Relaxed structures: P-3m1 MgBr2(0001) on P-3m1 ZrS2(0001)

1 cell of MgBr2(0001) on 1 of ZrS2(0001), with [2-1-10] along [11-20]; the film is strained by −3.8% and −3.8% in the plane and +3.0% along its normal. The learned potential PET-MAD placed the film on the substrate, for up to three pairs of terminations. DFT then relaxed up to 6 Å on each side of the interface, with the rest of the substrate held and the rest of the film rigid, and the same atoms of each slab alone.

The interface (6 Br, 3 Mg, 8 S and 4 Zr atoms), relaxed in r2SCAN+rVV10:
21
Lattice="3.6779 0 0 -1.8389 3.1851 0 0 0 53.76" pbc="T T F"
S 1.838 1.054 7.213
Zr 1.835 3.173 8.652
S 0 2.119 10.085
S 1.839 1.062 13.007
Zr 0 0 14.448
S 0 2.123 15.889
S 1.839 1.062 18.864
Zr 0 0 20.304
S 0 2.123 21.745
S 1.835 1.045 24.68
Zr 1.834 3.166 26.118
S -0.004 2.107 27.554
Br 1.82 1.05 30.645
Mg -0.021 2.114 32.185
Br 1.819 3.172 33.739
Br -0.028 2.095 37.034
Mg 1.811 3.157 38.583
Br 1.812 1.033 40.132
Br -0.028 2.092 43.442
Mg 1.808 3.153 44.99
Br 1.811 1.03 46.547

The strained slab of P-3m1 MgBr2(0001) alone (6 Br and 3 Mg atoms), relaxed in r2SCAN+rVV10:
9
Lattice="3.6779 0 0 -1.8389 3.1851 0 0 0 30.24" pbc="T T F"
Br 1.814 1.041 7.164
Mg -0.027 2.106 8.72
Br 1.814 3.163 10.265
Br -0.028 2.095 13.563
Mg 1.811 3.157 15.112
Br 1.812 1.033 16.66
Br -0.028 2.092 19.971
Mg 1.808 3.153 21.519
Br 1.811 1.03 23.076
